Relaxed point defects in BaTi2Al20 (Fd-3m)

Each is one defect in a periodic cell, named by the atoms that it adds and removes. Nearby atoms may have rearranged, and its site needn't be the most stable one. Unless it was free, the lattice is the bulk crystal's, which may come from another functional.

One interstitial H atom (Al40Ba2HTi4), relaxed in r2SCAN with the lattice free:
47
Lattice="7.362 -7.4077 0.0114 7.3734 0 7.3734 -7.3716 -0.021 7.3716" pbc="T T T"
Al 3.883 -5.564 1.846
Al 1.845 -3.534 1.838
Al 4.567 -2.867 2.544
Al 6.209 -6.663 2.732
Al 0.864 -1.192 2.819
H 7.319 -5.59 3.737
Ti -3.673 -0.015 3.68
Al 1.841 -5.574 3.878
Al 2.546 -2.875 4.546
Al 4.517 -4.868 4.568
Al 8.324 -6.663 4.847
Al 5.51 -7.234 5.546
Al 0.185 -1.875 5.516
Ba 5.531 -1.867 5.525
Al 0.858 -4.58 6.235
Al 2.816 -6.561 6.254
Al 11.912 -6.268 6.517
Al 6.488 -4.868 6.539
Al 8.512 -2.867 6.489
Al 2.561 -0.914 6.548
Al 9.21 -5.564 7.173
Al 3.665 -3.717 7.391
Ti 0.003 -0.015 7.356
Al -1.85 -1.867 7.556
Al 4.802 -6.561 8.24
Al -1.151 -4.583 8.217
Al 0.856 -2.571 8.212
Al -4.551 -1.18 8.234
Al 6.51 -2.875 8.51
Al 4.508 -0.914 8.495
Al 7.178 -5.574 9.215
Al 1.843 -0.199 9.213
Ba 1.802 -5.575 9.254
Al -0.863 -0.847 9.912
Al 4.821 -4.58 10.198
Al 2.844 -2.571 10.2
Al 0.137 -3.364 10.919
Al 5.54 -1.875 10.871
Al -3.646 -0.034 11.014
Ti 7.372 -3.73 11.057
Al 6.511 -6.278 11.919
Al 1.144 -0.847 11.92
Al 2.84 -4.583 12.207
Al 5.528 -3.919 12.901
Al 3.501 -1.867 12.906
Ti 3.688 -3.728 14.741
Al 0.042 -0.034 14.702
